Relaxed structures from a DFT study of Ag on Hf's site in HfZrO4 (Pc)

They can include metastable forms and reference structures, such as a clean host or a free molecule. Learned potentials proposed many of the starting structures, and made any amorphous part.

A periodic cell (AgHf23O96Zr24, charge -3), relaxed in DD-r2SCAN (20.5% exact exchange):
144
Lattice="-5.2573 -10.0683 5.0593 -5.2122 5.0342 -10.1186 5.2723 -5.0342 -10.1186" pbc="T T T"
Zr -0.108 -1.183 -17.714
O -1.358 -4.838 -16.468
O -1.345 0.182 -16.429
O -0.675 -2.191 -15.873
Hf -2.396 -6.201 -15.204
Hf 0.209 -3.874 -15.173
Hf -2.401 -1.185 -15.159
O -1.183 -4.87 -13.973
O -3.771 -5.234 -13.941
O -3.789 -0.182 -13.918
O -1.19 0.171 -13.898
O -4.522 -7.889 -13.423
O -1.871 -7.225 -13.444
O -4.487 -2.866 -13.353
O 0.725 -2.879 -13.36
O -1.894 -2.173 -13.338
Zr -2.753 -8.865 -12.63
Zr -5.353 -6.21 -12.626
Zr -0.142 -6.21 -12.633
Zr -2.722 -3.911 -12.582
Zr 2.501 -3.861 -12.645
Zr -0.129 -1.189 -12.629
Zr -2.732 1.176 -12.643
O -4.134 -5.067 -11.477
O -1.161 -4.666 -11.482
O -3.997 -10.387 -11.384
O -1.373 -9.932 -11.394
O 1.335 -5.268 -11.378
O 3.907 -4.836 -11.381
O -3.98 -0.19 -11.381
O -1.366 0.201 -11.363
O -3.414 -8.064 -10.951
O -0.548 -7.338 -11.016
O -5.943 -7.21 -10.81
O 1.947 -2.855 -10.834
O -3.274 -2.846 -10.787
O -5.926 -2.168 -10.828
O -3.288 2.178 -10.814
O -0.637 -2.111 -10.747
Hf -2.442 -11.236 -10.122
Hf -5.025 -8.917 -10.125
Hf 0.202 -8.901 -10.138
Ag -2.418 -6.327 -10.058
Hf 2.832 -6.208 -10.127
Hf -5.046 -3.868 -10.107
Hf 0.199 -3.894 -10.123
Hf -2.408 -1.177 -10.093
Hf -5.031 1.168 -10.129
O -3.832 -10.277 -8.864
O -1.213 -9.84 -8.86
O 1.463 -5.21 -8.868
O -6.492 -4.818 -8.873
O 4.068 -4.845 -8.864
O -3.8 -0.16 -8.864
O -6.43 0.198 -8.879
O -3.958 -5.148 -8.79
O -1.188 0.199 -8.835
O -1.102 -4.729 -8.747
O -1.916 -12.213 -8.294
O -4.544 -7.93 -8.28
O 0.687 -7.892 -8.33
O -7.156 -7.184 -8.296
O 3.322 -7.191 -8.294
O -4.512 -2.807 -8.323
O 0.747 -2.848 -8.276
O -7.161 -2.147 -8.315
O -1.921 -2.134 -8.262
O -4.539 2.153 -8.294
O -1.932 -7.13 -7.773
Zr -0.15 -11.227 -7.592
Zr 2.465 -8.886 -7.606
Zr -5.363 -6.181 -7.621
Zr -0.159 -6.182 -7.563
Zr -8.005 -3.851 -7.604
Zr -2.753 -3.912 -7.633
Zr 2.486 -3.855 -7.588
Zr -5.377 -1.169 -7.6
Zr -0.143 -1.194 -7.58
Zr -2.756 1.18 -7.575
Zr -2.78 -8.872 -7.541
O -3.998 -10.256 -6.312
O 1.238 -10.252 -6.334
O -1.366 -9.866 -6.299
O -9.22 -5.228 -6.328
O -3.978 -5.246 -6.295
O 1.257 -5.218 -6.313
O -6.608 -4.839 -6.338
O -1.364 -4.798 -6.264
O -4.012 -0.195 -6.32
O -1.399 0.183 -6.303
O -0.698 -12.241 -5.778
O 1.939 -7.897 -5.784
O -8.562 -2.856 -5.798
O -3.303 -2.86 -5.788
O 1.92 -2.862 -5.755
O -5.933 -2.186 -5.804
O -5.921 -7.208 -5.746
O -0.678 -2.156 -5.723
O -3.306 2.144 -5.74
O -3.308 -7.955 -5.625
O -0.594 -7.134 -5.568
Hf 0.2 -13.929 -5.071
Hf -2.431 -11.238 -5.051
Hf -7.653 -6.194 -5.065
Hf -2.408 -6.224 -5.078
Hf -5.026 -3.86 -5.064
Hf 0.184 -3.872 -5.052
Hf -2.446 -1.187 -5.057
Hf -5.067 -8.902 -5.038
Hf 0.212 -8.892 -5.024
O -3.821 -10.267 -3.791
O -1.192 -9.875 -3.785
O -9.055 -5.217 -3.815
O -3.801 -5.244 -3.798
O -6.403 -4.871 -3.823
O -1.199 -4.835 -3.778
O -3.814 -0.177 -3.806
O -1.207 0.197 -3.794
O -1.925 -12.232 -3.254
O -4.482 -2.859 -3.307
O -4.583 -7.939 -3.191
O -7.181 -7.194 -3.243
O -1.947 -7.178 -3.191
O 0.701 -2.878 -3.225
O -1.91 -2.151 -3.231
Zr -2.783 -8.892 -2.524
Zr -5.395 -6.211 -2.532
Zr -0.146 -6.226 -2.541
Zr -2.765 -3.864 -2.535
Zr -0.145 -1.171 -2.531
O -4.043 -10.253 -1.251
O -1.466 -9.895 -1.254
O -4.009 -5.232 -1.271
O -1.375 -4.84 -1.261
O -3.341 -7.892 -0.683
O -5.964 -7.22 -0.696
O -3.253 -2.908 -0.672
O -0.678 -2.159 -0.693
Hf -2.467 -11.239 0.001
Hf -5.087 -8.898 -0.001
Hf -2.441 -6.199 -0.014
O -3.863 -10.263 1.26
O -3.84 -5.24 1.257
O -4.577 -7.908 1.82

A periodic cell (AgHf23O96Zr24, charge -1), relaxed in r2SCAN:
144
Lattice="-5.2808 -10.1022 5.078 -5.2348 5.0511 -10.1561 5.2962 -5.0511 -10.1561" pbc="T T T"
Zr -0.108 -1.189 -17.791
O -1.36 -4.85 -16.484
O -1.345 0.185 -16.499
O -0.657 -2.186 -15.925
Hf -2.402 -6.235 -15.226
Hf 0.199 -3.891 -15.204
Hf -2.405 -1.17 -15.234
O -3.808 -5.253 -13.969
O -3.789 -0.184 -13.961
O -1.164 0.199 -13.973
O -1.185 -4.87 -13.943
O -4.538 -7.987 -13.405
O -1.915 -7.239 -13.39
O -4.547 -2.888 -13.413
O 0.677 -2.922 -13.351
O -1.915 -2.16 -13.411
Zr -2.752 -8.978 -12.749
Zr -5.374 -6.251 -12.708
Zr -0.124 -6.253 -12.68
Zr -2.757 -3.87 -12.694
Zr 2.496 -3.863 -12.697
Zr -0.122 -1.182 -12.701
Zr -2.734 1.217 -12.696
O -3.985 -10.308 -11.452
O -1.326 -9.846 -11.431
O -4.007 -5.24 -11.419
O 1.231 -5.236 -11.403
O -1.391 -4.855 -11.404
O 3.826 -4.871 -11.407
O -4.002 -0.141 -11.41
O -1.362 0.195 -11.417
O -3.309 -7.926 -10.873
O -5.943 -7.249 -10.885
O -3.32 -2.838 -10.873
O -5.937 -2.175 -10.855
O -0.671 -7.209 -10.82
O 1.94 -2.863 -10.844
O -0.689 -2.168 -10.843
O -3.308 2.176 -10.832
Hf -2.392 -11.3 -10.209
Hf -5.04 -8.933 -10.169
Hf 0.206 -8.925 -10.159
Hf -2.433 -6.239 -10.158
Hf 2.819 -6.222 -10.154
Hf -5.054 -3.873 -10.167
Hf 0.194 -3.866 -10.156
Hf -2.438 -1.149 -10.149
Hf -5.064 1.187 -10.124
O -6.448 -4.88 -8.959
O -3.814 -10.313 -8.926
O -1.201 -9.891 -8.904
O -3.817 -5.233 -8.899
O 1.445 -5.235 -8.883
O 4.077 -4.858 -8.894
O -1.187 -4.85 -8.884
O -3.844 -0.217 -8.887
O -6.457 0.195 -8.878
O -1.21 0.237 -8.877
O -1.953 -12.241 -8.294
O -4.553 -7.934 -8.338
O 0.711 -7.932 -8.325
O -7.175 -7.2 -8.347
O -1.928 -7.203 -8.321
O 3.341 -7.218 -8.328
O -4.546 -2.894 -8.335
O 0.707 -2.881 -8.318
O -7.18 -2.165 -8.315
O -1.921 -2.144 -8.328
O -4.552 2.14 -8.287
Zr -0.141 -11.29 -7.653
Zr -2.778 -8.928 -7.644
Zr 2.494 -8.927 -7.607
Zr -5.416 -6.178 -7.622
Zr -0.134 -6.228 -7.616
Zr -8.018 -3.909 -7.57
Zr -2.754 -3.871 -7.62
Zr 2.503 -3.866 -7.617
Zr -5.402 -1.195 -7.605
Zr -0.139 -1.169 -7.614
Zr -2.789 1.166 -7.536
O -9.415 -5.097 -6.457
O -6.451 -4.667 -6.466
O -4.015 -10.296 -6.359
O 1.239 -10.297 -6.344
O -1.39 -9.899 -6.35
O -3.949 -5.273 -6.345
O 1.256 -5.249 -6.332
O -1.361 -4.848 -6.331
O -4.014 -0.196 -6.32
O -1.358 0.202 -6.304
O -0.698 -12.285 -5.8
O -3.356 -7.918 -5.776
O 1.935 -7.916 -5.772
O -5.972 -7.218 -5.769
O -0.702 -7.241 -5.786
O -3.324 -2.864 -5.789
O 1.943 -2.874 -5.782
O -0.692 -2.182 -5.779
O -8.572 -2.864 -5.744
O -5.919 -2.124 -5.716
O -3.328 2.113 -5.614
Hf 0.178 -13.988 -5.111
Hf -2.432 -11.276 -5.102
Hf -5.071 -8.947 -5.083
Hf 0.188 -8.936 -5.09
Hf -2.434 -6.224 -5.085
Hf -5.059 -3.895 -5.114
Hf 0.202 -3.875 -5.074
Hf -2.435 -1.174 -5.062
Ag -7.624 -6.372 -4.911
O -9.121 -5.307 -3.886
O -6.49 -4.95 -3.863
O -3.845 -10.297 -3.84
O -1.199 -9.92 -3.832
O -3.827 -5.245 -3.819
O -1.189 -4.866 -3.809
O -3.846 -0.223 -3.794
O -1.198 0.2 -3.795
O -1.934 -12.264 -3.268
O -4.585 -7.948 -3.258
O -1.935 -7.214 -3.251
O 0.702 -2.881 -3.254
O -1.956 -2.175 -3.26
O -4.61 -2.934 -3.222
Zr -2.777 -8.926 -2.556
O -7.205 -7.179 -2.639
Zr -5.389 -6.258 -2.476
Zr -0.141 -6.225 -2.53
Zr -2.785 -3.881 -2.538
Zr -0.148 -1.172 -2.524
O -4.014 -10.297 -1.284
O -1.387 -9.913 -1.299
O -4.007 -5.243 -1.246
O -1.4 -4.86 -1.248
O -3.317 -7.924 -0.727
O -3.352 -2.857 -0.713
O -0.714 -2.177 -0.685
O -5.85 -7.143 -0.482
Hf -2.447 -11.267 -0.03
Hf -5.054 -8.93 0.036
Hf -2.452 -6.233 0.016
O -3.83 -10.301 1.229
O -3.848 -5.229 1.264
O -4.556 -7.927 1.834

A periodic cell (AgHf23O96Zr24, charge -2, net moment 1 μB), relaxed in r2SCAN:
144
Lattice="-5.2808 -10.1022 5.078 -5.2348 5.0511 -10.1561 5.2962 -5.0511 -10.1561" pbc="T T T"
Zr -0.109 -1.205 -17.756
O -1.497 -5.017 -16.61
O -1.366 0.243 -16.501
O -0.713 -2.09 -15.984
Hf -2.425 -6.217 -15.242
Hf -2.403 -1.17 -15.244
Ag 0.269 -3.734 -15.116
O -3.835 -5.256 -13.974
O -1.252 -4.863 -13.982
O -3.823 -0.191 -13.982
O -1.197 0.215 -13.978
O -4.543 -7.934 -13.408
O -1.903 -7.215 -13.404
O -4.538 -2.888 -13.415
O -1.911 -2.139 -13.386
O 0.721 -2.926 -12.85
Zr -2.749 -8.91 -12.69
Zr -5.372 -6.225 -12.681
Zr -0.12 -6.176 -12.745
Zr -2.744 -3.877 -12.729
Zr 2.512 -3.881 -12.656
Zr -2.758 1.177 -12.714
Zr -0.145 -1.179 -12.635
O -4.007 -10.264 -11.417
O -1.375 -9.906 -11.415
O 1.284 -5.294 -11.396
O -3.988 -5.227 -11.413
O 3.912 -4.863 -11.41
O -1.352 -4.839 -11.428
O -4.007 -0.189 -11.444
O -1.38 0.202 -11.408
O -0.684 -7.229 -10.863
O -5.943 -2.187 -10.883
O -3.316 2.192 -10.886
O -3.319 -7.903 -10.848
O -5.928 -7.216 -10.828
O -3.304 -2.861 -10.847
O -0.676 -2.12 -10.721
O 2.058 -2.951 -10.642
Hf -2.434 -11.27 -10.162
Hf -5.074 -8.935 -10.157
Hf 0.202 -8.916 -10.161
Hf -2.411 -6.211 -10.164
Hf 2.838 -6.23 -10.156
Hf 0.229 -3.859 -10.189
Hf -5.063 1.172 -10.181
Hf -5.049 -3.859 -10.142
Hf -2.444 -1.167 -10.137
O -3.845 -10.33 -8.88
O -1.197 -9.902 -8.888
O 1.436 -5.258 -8.888
O -3.811 -5.245 -8.888
O -6.437 -4.869 -8.89
O 4.082 -4.863 -8.89
O -1.18 -4.845 -8.908
O -3.844 -0.164 -8.938
O -6.451 0.2 -8.928
O -1.194 0.198 -8.883
O -7.179 -2.2 -8.384
O -4.548 2.181 -8.381
O -1.947 -12.273 -8.336
O -4.563 -7.959 -8.317
O 0.686 -7.944 -8.334
O -7.193 -7.208 -8.326
O -1.935 -7.211 -8.331
O 3.333 -7.22 -8.344
O -4.559 -2.886 -8.315
O 0.684 -2.906 -8.285
O -1.952 -2.139 -8.288
Zr -0.149 -11.287 -7.619
Zr -2.777 -8.929 -7.615
Zr 2.495 -8.933 -7.614
Zr -5.4 -6.237 -7.617
Zr -0.136 -6.223 -7.635
Zr -8.023 -3.864 -7.615
Zr -2.774 -3.856 -7.604
Zr 2.489 -3.867 -7.64
Zr -0.139 -1.178 -7.614
Zr -5.398 -1.14 -7.574
Zr -2.802 1.154 -7.6
O -1.38 -4.867 -6.354
O -3.845 -0.382 -6.448
O -4.011 -10.304 -6.307
O 1.18 -10.282 -6.336
O -1.409 -9.913 -6.334
O -9.288 -5.25 -6.336
O -4.023 -5.258 -6.337
O 1.249 -5.244 -6.347
O -6.656 -4.876 -6.335
O -1.329 0.231 -6.331
O -3.285 2.234 -5.858
O -0.69 -12.285 -5.774
O -3.335 -7.918 -5.779
O 1.927 -7.925 -5.77
O -5.959 -7.244 -5.778
O -0.707 -7.234 -5.79
O -8.601 -2.87 -5.794
O 1.94 -2.866 -5.77
O -5.957 -2.212 -5.767
O -0.696 -2.178 -5.78
O -3.291 -2.937 -5.712
Hf 0.195 -13.989 -5.078
Hf -5.079 -8.931 -5.064
Hf 0.174 -8.923 -5.086
Hf -7.708 -6.237 -5.069
Hf -2.446 -6.219 -5.089
Hf -5.069 -3.879 -5.066
Hf 0.191 -3.874 -5.096
Hf -2.448 -1.153 -5.1
Hf -2.432 -11.28 -5.045
O -3.835 -10.296 -3.796
O -1.205 -9.906 -3.806
O -3.834 -5.26 -3.805
O -9.081 -5.226 -3.816
O -6.459 -4.862 -3.806
O -1.207 -4.855 -3.833
O -3.815 -0.203 -3.787
O -1.19 0.183 -3.818
O -7.186 -7.226 -3.261
O -1.936 -7.219 -3.271
O 0.692 -2.887 -3.27
O -1.932 -12.233 -3.189
O -4.565 -7.944 -3.249
O -4.582 -2.888 -3.234
O -1.942 -2.16 -3.23
Zr -0.152 -6.228 -2.559
Zr -2.778 -8.92 -2.529
Zr -5.421 -6.239 -2.532
Zr -2.794 -3.859 -2.545
Zr -0.152 -1.182 -2.544
O -4.015 -10.301 -1.254
O -1.389 -9.899 -1.251
O -4.04 -5.239 -1.258
O -1.403 -4.866 -1.286
O -3.347 -7.91 -0.716
O -5.959 -7.213 -0.677
O -3.336 -2.889 -0.682
O -0.719 -2.186 -0.717
Hf -2.449 -11.275 -0.002
Hf -5.087 -8.93 -0.001
Hf -2.45 -6.219 -0.003
O -3.835 -10.286 1.264
O -3.854 -5.257 1.267
O -4.595 -7.943 1.835

A periodic cell (AgHf23O96Zr24, charge -3), relaxed in r2SCAN:
144
Lattice="-5.2808 -10.1022 5.078 -5.2348 5.0511 -10.1561 5.2962 -5.0511 -10.1561" pbc="T T T"
Zr -0.107 -1.187 -17.783
O -1.366 -4.854 -16.527
O -1.353 0.183 -16.486
O -0.677 -2.201 -15.929
Hf -2.405 -6.222 -15.265
Hf 0.212 -3.886 -15.233
Hf -2.409 -1.189 -15.217
O -3.782 -5.255 -13.991
O -1.183 -4.884 -14.025
O -3.801 -0.185 -13.97
O -1.191 0.174 -13.948
O -4.545 -7.918 -13.476
O -1.883 -7.246 -13.495
O -4.509 -2.879 -13.4
O 0.724 -2.892 -13.409
O -1.907 -2.18 -13.388
Zr -2.765 -8.893 -12.681
Zr -5.375 -6.232 -12.674
Zr -0.141 -6.231 -12.686
Zr 2.514 -3.874 -12.695
Zr -0.129 -1.193 -12.679
Zr -2.742 1.18 -12.692
Zr -2.731 -3.927 -12.63
O -4.149 -5.089 -11.514
O -1.168 -4.681 -11.519
O -4.017 -10.421 -11.422
O -1.383 -9.965 -11.433
O 1.339 -5.286 -11.418
O 3.922 -4.852 -11.421
O -4 -0.192 -11.421
O -1.375 0.202 -11.401
O -0.554 -7.365 -11.058
O -3.431 -8.081 -10.994
O 1.956 -2.861 -10.872
O -5.952 -2.177 -10.865
O -3.303 2.188 -10.851
O -5.97 -7.236 -10.848
O -3.288 -2.855 -10.823
O -0.639 -2.12 -10.784
Hf -2.452 -11.274 -10.163
Hf -5.045 -8.947 -10.166
Hf 0.203 -8.931 -10.178
Hf 2.846 -6.229 -10.168
Hf 0.204 -3.908 -10.164
Hf -5.051 1.172 -10.169
Ag -2.415 -6.363 -10.081
Hf -5.067 -3.882 -10.147
Hf -2.416 -1.182 -10.133
O -3.845 -10.314 -8.898
O -1.217 -9.868 -8.892
O 1.473 -5.229 -8.901
O 4.091 -4.859 -8.897
O -6.514 -4.831 -8.906
O -3.812 -0.164 -8.897
O -6.454 0.202 -8.911
O -1.188 0.202 -8.867
O -3.967 -5.173 -8.83
O -1.104 -4.744 -8.783
O 0.685 -7.919 -8.363
O -4.537 -2.823 -8.352
O -1.928 -12.251 -8.325
O -4.564 -7.957 -8.314
O -7.191 -7.207 -8.328
O 3.333 -7.212 -8.324
O 0.747 -2.861 -8.306
O -7.196 -2.151 -8.346
O -1.933 -2.14 -8.293
O -4.563 2.158 -8.326
O -1.946 -7.147 -7.79
Zr -5.386 -6.201 -7.653
Zr -2.765 -3.926 -7.664
Zr -0.15 -11.264 -7.624
Zr -2.793 -8.904 -7.568
Zr 2.476 -8.916 -7.637
Zr -0.157 -6.203 -7.593
Zr -8.039 -3.864 -7.634
Zr 2.499 -3.868 -7.619
Zr -5.399 -1.172 -7.631
Zr -0.142 -1.198 -7.611
Zr -2.767 1.184 -7.606
O 1.241 -10.287 -6.354
O -6.639 -4.855 -6.359
O -4.018 -10.29 -6.333
O -1.374 -9.897 -6.317
O -3.998 -5.264 -6.318
O -9.264 -5.247 -6.348
O 1.26 -5.237 -6.334
O -1.371 -4.81 -6.285
O -4.032 -0.196 -6.341
O -1.408 0.185 -6.323
O -0.701 -12.284 -5.798
O 1.947 -7.921 -5.804
O -5.947 -7.235 -5.766
O -8.6 -2.863 -5.817
O -3.317 -2.867 -5.808
O 1.929 -2.869 -5.775
O -5.959 -2.196 -5.823
O -3.321 2.154 -5.759
O -0.681 -2.165 -5.741
O -3.325 -7.979 -5.641
O -0.597 -7.161 -5.584
Hf 0.202 -13.976 -5.094
Hf -2.439 -11.276 -5.072
Hf -5.089 -8.932 -5.058
Hf -7.685 -6.214 -5.086
Hf -2.416 -6.245 -5.101
Hf -5.046 -3.873 -5.086
Hf 0.187 -3.885 -5.074
Hf -2.454 -1.191 -5.078
Hf 0.216 -8.922 -5.043
O -3.833 -10.305 -3.805
O -1.191 -9.906 -3.797
O -3.813 -5.265 -3.814
O -9.091 -5.237 -3.829
O -6.427 -4.885 -3.838
O -1.2 -4.848 -3.792
O -3.826 -0.18 -3.82
O -1.207 0.202 -3.808
O -1.937 -12.271 -3.267
O -7.216 -7.216 -3.255
O -4.506 -2.872 -3.321
O -4.607 -7.968 -3.202
O -1.959 -7.201 -3.204
O 0.7 -2.89 -3.237
O -1.923 -2.156 -3.243
Zr -0.145 -6.247 -2.554
Zr -2.794 -8.922 -2.536
Zr -5.417 -6.231 -2.544
Zr -2.777 -3.877 -2.548
Zr -0.144 -1.175 -2.544
O -4.063 -10.288 -1.253
O -1.473 -9.927 -1.255
O -4.03 -5.249 -1.272
O -1.384 -4.855 -1.263
O -3.356 -7.916 -0.683
O -5.991 -7.246 -0.695
O -3.27 -2.913 -0.674
O -0.682 -2.169 -0.694
Hf -2.477 -11.277 -0.002
Hf -5.108 -8.927 -0.003
Hf -2.45 -6.22 -0.016
O -3.875 -10.299 1.265
O -3.854 -5.259 1.261
O -4.601 -7.936 1.826
